Relaxed crystal structures

Ni3GaAs3 (R-3m), relaxed in r2SCAN+rVV10:
{"group": "R-3m", "cell": {"a": 5.08, "c": 13.365}, "sites": [["Ni", "9d", 0.5, 0, 0.5], ["Ga", "3a", 0, 0, 0], ["As", "3b", 0, 0, 0.5], ["As", "6c", 0, 0, 0.3013]]}

Ni3GaAs3 (Cm), relaxed in r2SCAN+rVV10:
{"group": "Im", "cell": {"a": 5.906, "b": 3.553, "c": 9.765, "beta": 91.81}, "sites": [["Ni", "2a", 0, 0, 0], ["Ni", "2a", 0.9516, 0, 0.256], ["Ni", "2a", 0.0276, 0, 0.7308], ["Ga", "2a", 0.3302, 0, 0.3633], ["As", "2a", 0.6517, 0, 0.6443], ["As", "2a", 0.3449, 0, 0.8908], ["As", "2a", 0.6372, 0, 0.0907]]}

Ni3GaAs3 (Cm), relaxed in r2SCAN+rVV10:
{"group": "Cm", "cell": {"a": 11.147, "b": 3.699, "c": 5.041, "beta": 105.84}, "sites": [["Ni", "2a", 0, 0, 0], ["Ni", "2a", 0.2287, 0, 0.3117], ["Ni", "2a", 0.7808, 0, 0.6553], ["As", "2a", 0.4345, 0, 0.6752], ["As", "2a", 0.5756, 0, 0.3252], ["Ga", "2a", 0.1711, 0, 0.8039], ["As", "2a", 0.8179, 0, 0.1399]]}

Ni3GaAs3 (P3m1), relaxed in r2SCAN+rVV10:
{"group": "P3m1", "cell": {"a": 3.856, "c": 93.388}, "sites": [["Ni", "1a", 0, 0, 0], ["Ni", "1a", 0, 0, 0.026], ["Ni", "1a", 0, 0, 0.0514], ["Ni", "1a", 0, 0, 0.077], ["Ni", "1a", 0, 0, 0.1052], ["Ni", "1a", 0, 0, 0.1309], ["Ni", "1a", 0, 0, 0.1599], ["Ni", "1a", 0, 0, 0.186], ["Ni", "1a", 0, 0, 0.2149], ["Ni", "1a", 0, 0, 0.2406], ["Ni", "1a", 0, 0, 0.2694], ["Ni", "1a", 0, 0, 0.2955], ["Ni", "1a", 0, 0, 0.3243], ["Ni", "1a", 0, 0, 0.3501], ["Ni", "1a", 0, 0, 0.3789], ["Ni", "1a", 0, 0, 0.405], ["Ni", "1a", 0, 0, 0.4339], ["Ni", "1a", 0, 0, 0.4597], ["Ni", "1a", 0, 0, 0.4883], ["Ni", "1a", 0, 0, 0.5141], ["Ni", "1a", 0, 0, 0.5428], ["Ni", "1a", 0, 0, 0.5686], ["Ni", "1a", 0, 0, 0.5967], ["As", "1b", "1/3", "2/3", 0.0132], ["As", "1c", "2/3", "1/3", 0.0382], ["As", "1b", "1/3", "2/3", 0.0636], ["As", "1c", "2/3", "1/3", 0.0906], ["As", "1b", "1/3", "2/3", 0.1183], ["As", "1c", "2/3", "1/3", 0.1468], ["As", "1b", "1/3", "2/3", 0.1731], ["As", "1c", "2/3", "1/3", 0.1995], ["As", "1b", "1/3", "2/3", 0.2277], ["As", "1c", "2/3", "1/3", 0.2559], ["As", "1b", "1/3", "2/3", 0.2825], ["As", "1c", "2/3", "1/3", 0.309], ["As", "1b", "1/3", "2/3", 0.3372], ["As", "1c", "2/3", "1/3", 0.3654], ["As", "1b", "1/3", "2/3", 0.3919], ["As", "1c", "2/3", "1/3", 0.4184], ["As", "1b", "1/3", "2/3", 0.4466], ["As", "1c", "2/3", "1/3", 0.4743], ["As", "1b", "1/3", "2/3", 0.5016], ["As", "1c", "2/3", "1/3", 0.5298], ["As", "1b", "1/3", "2/3", 0.5567], ["As", "1c", "2/3", "1/3", 0.5878], ["Ni", "1b", "1/3", "2/3", 0.0907], ["Ni", "1b", "1/3", "2/3", 0.1445], ["Ni", "1b", "1/3", "2/3", 0.2012], ["Ni", "1b", "1/3", "2/3", 0.2544], ["Ni", "1b", "1/3", "2/3", 0.3106], ["Ni", "1b", "1/3", "2/3", 0.3639], ["Ni", "1b", "1/3", "2/3", 0.4202], ["Ni", "1b", "1/3", "2/3", 0.4736], ["Ni", "1b", "1/3", "2/3", 0.5277], ["Ni", "1b", "1/3", "2/3", 0.5819], ["Ga", "1b", "1/3", "2/3", 0.6096], ["As", "1b", "1/3", "2/3", 0.6355], ["Ga", "1c", "2/3", "1/3", 0.6449], ["As", "1c", "2/3", "1/3", 0.671], ["Ga", "1a", 0, 0, 0.6804], ["As", "1a", 0, 0, 0.7065], ["Ga", "1b", "1/3", "2/3", 0.7159], ["As", "1b", "1/3", "2/3", 0.7419], ["Ga", "1c", "2/3", "1/3", 0.7513], ["As", "1c", "2/3", "1/3", 0.7774], ["Ga", "1a", 0, 0, 0.7868], ["As", "1a", 0, 0, 0.8128], ["Ga", "1b", "1/3", "2/3", 0.8222], ["As", "1b", "1/3", "2/3", 0.8483], ["Ga", "1c", "2/3", "1/3", 0.8577], ["As", "1c", "2/3", "1/3", 0.8838], ["Ga", "1a", 0, 0, 0.8932], ["As", "1a", 0, 0, 0.9192], ["Ga", "1b", "1/3", "2/3", 0.9286], ["As", "1b", "1/3", "2/3", 0.9547], ["Ga", "1c", "2/3", "1/3", 0.9641], ["As", "1c", "2/3", "1/3", 0.9902]]}

Ni3As2 (P-6m2), relaxed in r2SCAN+rVV10:
{"group": "P-6m2", "cell": {"a": 3.831, "c": 5.137}, "sites": [["Ni", "2g", 0, 0, 0.2356], ["As", "1c", "1/3", "2/3", 0], ["As", "1f", "2/3", "1/3", 0.5], ["Ni", "1d", "1/3", "2/3", 0.5]]}

Ni3GaAs3 (Cm), relaxed in r2SCAN+rVV10:
{"group": "Im", "cell": {"a": 5.912, "b": 3.524, "c": 9.933, "beta": 93.89}, "sites": [["Ni", "2a", 0, 0, 0], ["Ni", "2a", 0.9854, 0, 0.2517], ["Ni", "2a", 0.0356, 0, 0.7455], ["As", "2a", 0.3431, 0, 0.3654], ["As", "2a", 0.6703, 0, 0.6294], ["Ga", "2a", 0.3733, 0, 0.9052], ["As", "2a", 0.651, 0, 0.111]]}

Ni3GaAs3 (P21/m), relaxed in r2SCAN+rVV10:
{"group": "P2_1/m", "cell": {"a": 5.908, "b": 3.551, "c": 9.778, "beta": 91.64}, "sites": [["Ni", "2e", 0.7427, 0.25, 0.7474], ["Ni", "2e", 0.6954, 0.25, 0.0088], ["Ni", "2e", 0.7749, 0.25, 0.4846], ["Ga", "2e", 0.083, 0.25, 0.106], ["As", "2e", 0.4066, 0.25, 0.386], ["As", "2e", 0.0965, 0.25, 0.6474], ["As", "2e", 0.3861, 0.25, 0.8494]]}

Ni3GaAs3 (Pmn21), relaxed in r2SCAN+rVV10:
{"group": "Pmn2_1", "cell": {"a": 3.554, "b": 12.189, "c": 4.798}, "sites": [["Ni", "2a", 0, 0.6457, 0], ["Ni", "2a", 0, 0.1149, 0.0273], ["Ni", "2a", 0, 0.6327, 0.4906], ["As", "2a", 0, 0.8162, 0.241], ["As", "2a", 0, 0.2901, 0.2316], ["As", "2a", 0, 0.9414, 0.8226], ["Ga", "2a", 0, 0.4641, 0.7447]]}

Ni3GaAs3 (Pm), relaxed in r2SCAN+rVV10:
{"group": "Pm", "cell": {"a": 6.125, "b": 3.632, "c": 47.744, "beta": 92.41}, "sites": [["Ni", "1a", 0, 0, 0], ["Ni", "1b", 0.533, 0.5, -0.0037], ["Ni", "1a", 0.052, 0, 0.0512], ["Ni", "1b", 0.5221, 0.5, 0.0487], ["Ni", "1a", 0.0376, 0, 0.1025], ["Ni", "1b", 0.5659, 0.5, 0.1018], ["Ni", "1a", 0.0585, 0, 0.1546], ["Ni", "1b", 0.5804, 0.5, 0.1552], ["Ni", "1a", 0.097, 0, 0.2063], ["Ni", "1b", 0.5776, 0.5, 0.2075], ["Ni", "1a", 0.0927, 0, 0.2587], ["Ni", "1b", 0.6161, 0.5, 0.2592], ["Ni", "1a", 0.1087, 0, 0.3119], ["Ni", "1b", 0.6342, 0.5, 0.3114], ["Ni", "1a", 0.1498, 0, 0.3643], ["Ni", "1b", 0.6266, 0.5, 0.363], ["Ni", "1a", 0.1422, 0, 0.4159], ["Ni", "1b", 0.6678, 0.5, 0.4153], ["Ni", "1a", 0.1605, 0, 0.4681], ["Ni", "1b", 0.6839, 0.5, 0.4686], ["Ni", "1a", 0.1988, 0, 0.5197], ["Ni", "1b", 0.6794, 0.5, 0.521], ["Ni", "1a", 0.1957, 0, 0.5721], ["Ni", "1b", 0.7177, 0.5, 0.5726], ["Ni", "1a", 0.21, 0, 0.6255], ["Ni", "1b", 0.7386, 0.5, 0.6248], ["Ni", "1a", 0.2556, 0, 0.6781], ["Ni", "1b", 0.7247, 0.5, 0.6765], ["Ni", "1a", 0.2398, 0, 0.7296], ["Ni", "1b", 0.7766, 0.5, 0.7285], ["As", "1a", 0.3568, 0, 0.0202], ["As", "1b", 0.8672, 0.5, 0.0265], ["As", "1a", 0.7006, 0, 0.0747], ["As", "1b", 0.2155, 0.5, 0.079], ["Ga", "1a", 0.398, 0, 0.1283], ["As", "1b", 0.8952, 0.5, 0.1287], ["As", "1a", 0.7374, 0, 0.182], ["As", "1b", 0.2461, 0.5, 0.1784], ["As", "1a", 0.4278, 0, 0.2355], ["As", "1b", 0.9367, 0.5, 0.2318], ["As", "1a", 0.7781, 0, 0.2852], ["Ga", "1b", 0.2756, 0.5, 0.2854], ["As", "1a", 0.46, 0, 0.335], ["As", "1b", 0.9717, 0.5, 0.3389], ["As", "1a", 0.8048, 0, 0.3883], ["As", "1b", 0.3164, 0.5, 0.3923], ["Ga", "1a", 0.5008, 0, 0.4419], ["As", "1b", 0.9983, 0.5, 0.442], ["As", "1a", 0.8398, 0, 0.4955], ["As", "1b", 0.3487, 0.5, 0.4918], ["As", "1a", 0.53, 0, 0.5489], ["As", "1b", 0.0389, 0.5, 0.5453], ["As", "1a", 0.8808, 0, 0.5986], ["Ga", "1b", 0.3782, 0.5, 0.5989], ["As", "1a", 0.5622, 0, 0.6483], ["As", "1b", 0.075, 0.5, 0.6525], ["As", "1a", 0.9087, 0, 0.7005], ["As", "1b", 0.4193, 0.5, 0.7077], ["Ga", "1a", 0.6131, 0, 0.7529], ["As", "1b", 0.1005, 0.5, 0.7547], ["Ga", "1b", 0.2609, 0.5, 0.8028], ["As", "1a", 0.5187, 0, 0.8025], ["Ga", "1a", 0.7744, 0, 0.8429], ["As", "1b", 0.0308, 0.5, 0.8431], ["Ga", "1b", 0.2881, 0.5, 0.8839], ["As", "1a", 0.5441, 0, 0.8838], ["Ga", "1a", 0.8015, 0, 0.924], ["As", "1b", 0.0593, 0.5, 0.9243], ["Ga", "1b", 0.167, 0.5, 0.9746], ["As", "1a", 0.6776, 0, 0.9723]]}

Ni6GaAs5 (Pmmn), relaxed in r2SCAN+rVV10:
{"group": "Pmmn", "origin": 2, "cell": {"a": 3.566, "b": 14.996, "c": 6.203}, "sites": [["Ga", "2a", 0.25, 0.25, 0.0824], ["As", "2b", 0.25, 0.75, 0.4191], ["Ni", "4e", 0.25, 0.1668, 0.7373], ["Ni", "4e", 0.25, 0.0021, 0.7619], ["Ni", "4e", 0.25, 0.835, 0.7374], ["As", "4e", 0.25, 0.0785, 0.4123], ["As", "4e", 0.25, 0.9083, 0.0774]]}

Ni3GaAs3 (P3m1), relaxed in r2SCAN+rVV10:
{"group": "P3m1", "cell": {"a": 3.654, "c": 99.72}, "sites": [["Ni", "1a", 0, 0, 0], ["Ni", "1a", 0, 0, 0.0247], ["Ni", "1a", 0, 0, 0.0489], ["Ni", "1a", 0, 0, 0.0737], ["Ni", "1a", 0, 0, 0.0979], ["Ni", "1a", 0, 0, 0.1225], ["Ni", "1a", 0, 0, 0.1471], ["Ni", "1a", 0, 0, 0.1713], ["Ni", "1a", 0, 0, 0.1961], ["Ni", "1a", 0, 0, 0.2202], ["Ni", "1a", 0, 0, 0.2448], ["Ni", "1a", 0, 0, 0.2696], ["Ni", "1a", 0, 0, 0.2942], ["Ni", "1a", 0, 0, 0.3183], ["Ni", "1a", 0, 0, 0.3431], ["Ni", "1a", 0, 0, 0.3672], ["Ni", "1a", 0, 0, 0.3919], ["Ni", "1a", 0, 0, 0.4165], ["Ni", "1a", 0, 0, 0.4406], ["Ni", "1a", 0, 0, 0.4654], ["Ni", "1a", 0, 0, 0.4896], ["Ni", "1a", 0, 0, 0.5142], ["Ni", "1a", 0, 0, 0.5389], ["Ni", "1a", 0, 0, 0.5635], ["Ni", "1a", 0, 0, 0.5876], ["Ni", "1a", 0, 0, 0.6124], ["Ni", "1a", 0, 0, 0.6366], ["Ni", "1a", 0, 0, 0.6612], ["Ni", "1a", 0, 0, 0.6859], ["Ni", "1a", 0, 0, 0.71], ["Ni", "1a", 0, 0, 0.7348], ["Ni", "1a", 0, 0, 0.7591], ["Ni", "1a", 0, 0, 0.7843], ["As", "1b", "1/3", "2/3", 0.0127], ["As", "1c", "2/3", "1/3", 0.0378], ["Ga", "1b", "1/3", "2/3", 0.0613], ["As", "1c", "2/3", "1/3", 0.085], ["As", "1b", "1/3", "2/3", 0.1101], ["As", "1c", "2/3", "1/3", 0.1349], ["As", "1b", "1/3", "2/3", 0.1601], ["Ga", "1c", "2/3", "1/3", 0.1837], ["As", "1b", "1/3", "2/3", 0.2073], ["As", "1c", "2/3", "1/3", 0.2325], ["As", "1b", "1/3", "2/3", 0.2572], ["As", "1c", "2/3", "1/3", 0.2819], ["As", "1b", "1/3", "2/3", 0.307], ["Ga", "1c", "2/3", "1/3", 0.3306], ["As", "1b", "1/3", "2/3", 0.3543], ["As", "1c", "2/3", "1/3", 0.3795], ["As", "1b", "1/3", "2/3", 0.4043], ["As", "1c", "2/3", "1/3", 0.4294], ["Ga", "1b", "1/3", "2/3", 0.4531], ["As", "1c", "2/3", "1/3", 0.4767], ["As", "1b", "1/3", "2/3", 0.5018], ["As", "1c", "2/3", "1/3", 0.5265], ["As", "1b", "1/3", "2/3", 0.5513], ["As", "1c", "2/3", "1/3", 0.5764], ["Ga", "1b", "1/3", "2/3", 0.6], ["As", "1c", "2/3", "1/3", 0.6237], ["As", "1b", "1/3", "2/3", 0.6488], ["As", "1c", "2/3", "1/3", 0.6737], ["As", "1b", "1/3", "2/3", 0.6988], ["Ga", "1c", "2/3", "1/3", 0.7225], ["As", "1b", "1/3", "2/3", 0.746], ["As", "1c", "2/3", "1/3", 0.7707], ["As", "1b", "1/3", "2/3", 0.7941], ["As", "1b", "1/3", "2/3", 0.8185], ["Ga", "1a", 0, 0, 0.8286], ["As", "1a", 0, 0, 0.8528], ["Ga", "1c", "2/3", "1/3", 0.8628], ["As", "1c", "2/3", "1/3", 0.8869], ["Ga", "1b", "1/3", "2/3", 0.8969], ["As", "1b", "1/3", "2/3", 0.921], ["Ga", "1a", 0, 0, 0.9311], ["As", "1a", 0, 0, 0.9552], ["Ga", "1c", "2/3", "1/3", 0.9654], ["As", "1c", "2/3", "1/3", 0.9896]]}

Ni3GaAs3 (P-1), relaxed in r2SCAN+rVV10:
{"group": "P-1", "cell": {"a": 5.917, "b": 7.084, "c": 5.902, "alpha": 72.62, "beta": 61.99, "gamma": 90.13}, "sites": [["Ni", "1a", 0, 0, 0], ["Ni", "1c", 0, 0.5, 0], ["Ni", "2i", 0.696, 0.8588, 0.5203], ["Ni", "2i", 0.7033, 0.376, 0.5284], ["Ga", "2i", 0.9767, 0.8235, 0.7161], ["As", "2i", 0.9821, 0.3166, 0.7231], ["As", "2i", 0.4627, 0.0479, 0.7939], ["As", "2i", 0.4461, 0.5493, 0.8048]]}

Ni3GaAs3 (Pmn21), relaxed in r2SCAN+rVV10:
{"group": "Pmn2_1", "cell": {"a": 3.509, "b": 19.902, "c": 5.812}, "sites": [["Ni", "2a", 0, 0.0594, 0], ["Ni", "2a", 0, 0.2994, 0.0408], ["Ni", "2a", 0, 0.4282, 0.9356], ["Ni", "2a", 0, 0.5672, 0.0465], ["Ni", "2a", 0, 0.6933, 0.9392], ["Ni", "2a", 0, 0.8255, 0.0006], ["Ga", "2a", 0, 0.2461, 0.6561], ["Ga", "2a", 0, 0.5132, 0.6475], ["As", "2a", 0, 0.0112, 0.6299], ["As", "2a", 0, 0.1075, 0.3684], ["As", "2a", 0, 0.3866, 0.3209], ["As", "2a", 0, 0.6491, 0.3226], ["As", "2a", 0, 0.773, 0.643], ["As", "2a", 0, 0.8699, 0.3684]]}

Ni2GaAs (Pmn21), relaxed in r2SCAN+rVV10:
{"group": "Pmn2_1", "cell": {"a": 3.424, "b": 5.354, "c": 5.773}, "sites": [["Ga", "2a", 0, 0.0515, 0.6475], ["Ni", "2a", 0, 0.7317, 0.9295], ["Ni", "2a", 0, 0.2546, 0.049], ["As", "2a", 0, 0.5704, 0.3186]]}

NiAs2 (Pnnm), relaxed in r2SCAN+rVV10:
{"group": "Pnnm", "cell": {"a": 4.741, "b": 5.756, "c": 3.538}, "sites": [["Ni", "2a", 0, 0, 0], ["As", "4g", 0.2045, 0.3699, 0]]}

Ni3GaAs3 (Pmn21), relaxed in r2SCAN+rVV10:
{"group": "Pmn2_1", "cell": {"a": 3.498, "b": 30.027, "c": 5.789}, "sites": [["Ni", "2a", 0, 0.0397, 0.0002], ["Ni", "2a", 0, 0.1953, -0.0001], ["Ni", "2a", 0, 0.2832, 0.0624], ["Ni", "2a", 0, 0.3675, 0.9522], ["Ni", "2a", 0, 0.4593, 0.0658], ["Ni", "2a", 0, 0.5433, 0.9506], ["Ni", "2a", 0, 0.6356, 0.0653], ["Ni", "2a", 0, 0.7217, 0.959], ["Ni", "2a", 0, 0.8813, 0.0006], ["Ga", "2a", 0, 0.403, 0.3519], ["Ga", "2a", 0, 0.5791, 0.3533], ["Ga", "2a", 0, 0.7569, 0.3441], ["As", "2a", 0, 0.0073, 0.6309], ["As", "2a", 0, 0.0717, 0.3699], ["As", "2a", 0, 0.1659, 0.6317], ["As", "2a", 0, 0.2302, 0.3581], ["As", "2a", 0, 0.3128, 0.6779], ["As", "2a", 0, 0.4877, 0.6767], ["As", "2a", 0, 0.6636, 0.6789], ["As", "2a", 0, 0.8494, 0.6319], ["As", "2a", 0, 0.9132, 0.3703]]}
